Relaxed structures: Ti2PdN

In Ti2PdN, every Ti atom was replaced by V, Zr or Hf. Each began in the structure of Ti2PdN, and the atoms and the lattice relaxed within its symmetry.

Ti2PdN (P63/mmc), relaxed in MS2 (VASP):
{"group": "P6_3/mmc", "cell": {"a": 2.957, "c": 13.306}, "sites": [["N", "2a", 0, 0, 0], ["Pd", "2c", "1/3", "2/3", 0.25], ["Ti", "4f", "1/3", "2/3", 0.5892]]}

Ti2PdN (P63/mmc), relaxed in mBEEF (VASP):
{"group": "P6_3/mmc", "cell": {"a": 2.956, "c": 13.253}, "sites": [["N", "2a", 0, 0, 0], ["Pd", "2c", "1/3", "2/3", 0.25], ["Ti", "4f", "1/3", "2/3", 0.5889]]}

V2PdN (P63/mmc), relaxed in PBEsol (our DFT code):
{"group": "P6_3/mmc", "cell": {"a": 2.863, "c": 12.761}, "sites": [["N", "2a", 0, 0, 0], ["Pd", "2c", "1/3", "2/3", 0.25], ["V", "4f", "1/3", "2/3", 0.5827]]}

V2PdN (P63/mmc), relaxed in MS2 (VASP):
{"group": "P6_3/mmc", "cell": {"a": 2.875, "c": 12.823}, "sites": [["N", "2a", 0, 0, 0], ["Pd", "2c", "1/3", "2/3", 0.25], ["V", "4f", "1/3", "2/3", 0.584]]}

V2PdN (P63/mmc), relaxed in mBEEF (VASP):
{"group": "P6_3/mmc", "cell": {"a": 2.874, "c": 12.8}, "sites": [["N", "2a", 0, 0, 0], ["Pd", "2c", "1/3", "2/3", 0.25], ["V", "4f", "1/3", "2/3", 0.5841]]}

Zr2PdN (P63/mmc), relaxed in PBEsol (our DFT code):
{"group": "P6_3/mmc", "cell": {"a": 3.201, "c": 13.808}, "sites": [["N", "2a", 0, 0, 0], ["Pd", "2c", "1/3", "2/3", 0.25], ["Zr", "4f", "1/3", "2/3", 0.5927]]}

Zr2PdN (P63/mmc), relaxed in MS2 (VASP):
{"group": "P6_3/mmc", "cell": {"a": 3.217, "c": 13.886}, "sites": [["N", "2a", 0, 0, 0], ["Pd", "2c", "1/3", "2/3", 0.25], ["Zr", "4f", "1/3", "2/3", 0.593]]}

Zr2PdN (P63/mmc), relaxed in mBEEF (VASP):
{"group": "P6_3/mmc", "cell": {"a": 3.228, "c": 13.804}, "sites": [["N", "2a", 0, 0, 0], ["Pd", "2c", "1/3", "2/3", 0.25], ["Zr", "4f", "1/3", "2/3", 0.5933]]}

Hf2PdN (P63/mmc), relaxed in PBEsol (our DFT code):
{"group": "P6_3/mmc", "cell": {"a": 3.157, "c": 13.785}, "sites": [["Hf", "4f", "1/3", "2/3", 0.593], ["N", "2a", 0, 0, 0], ["Pd", "2c", "1/3", "2/3", 0.25]]}

Hf2PdN (P63/mmc), relaxed in MS2 (VASP):
{"group": "P6_3/mmc", "cell": {"a": 3.151, "c": 13.799}, "sites": [["Hf", "4f", "1/3", "2/3", 0.5929], ["N", "2a", 0, 0, 0], ["Pd", "2c", "1/3", "2/3", 0.25]]}

Hf2PdN (P63/mmc), relaxed in mBEEF (VASP):
{"group": "P6_3/mmc", "cell": {"a": 3.153, "c": 13.73}, "sites": [["Hf", "4f", "1/3", "2/3", 0.593], ["N", "2a", 0, 0, 0], ["Pd", "2c", "1/3", "2/3", 0.25]]}

V2PdN (P63/mmc), held on the lattice of Ti2PdN, relaxed in r2SCAN (our DFT code):
{"group": "P6_3/mmc", "cell": {"a": 2.965, "c": 13.308}, "sites": [["N", "2a", 0, 0, 0], ["Pd", "2c", "1/3", "2/3", 0.25], ["V", "4f", "1/3", "2/3", 0.5797]]}

V2PdN (P63/mmc), held on the lattice of Ti2PdN, relaxed in PBEsol (our DFT code):
{"group": "P6_3/mmc", "cell": {"a": 2.942, "c": 13.233}, "sites": [["N", "2a", 0, 0, 0], ["Pd", "2c", "1/3", "2/3", 0.25], ["V", "4f", "1/3", "2/3", 0.5798]]}

V2PdN (P63/mmc), held on the lattice of Ti2PdN, relaxed in MS2 (VASP):
{"group": "P6_3/mmc", "cell": {"a": 2.957, "c": 13.309}, "sites": [["N", "2a", 0, 0, 0], ["Pd", "2c", "1/3", "2/3", 0.25], ["V", "4f", "1/3", "2/3", 0.5815]]}

V2PdN (P63/mmc), held on the lattice of Ti2PdN, relaxed in mBEEF (VASP):
{"group": "P6_3/mmc", "cell": {"a": 2.955, "c": 13.256}, "sites": [["N", "2a", 0, 0, 0], ["Pd", "2c", "1/3", "2/3", 0.25], ["V", "4f", "1/3", "2/3", 0.5818]]}
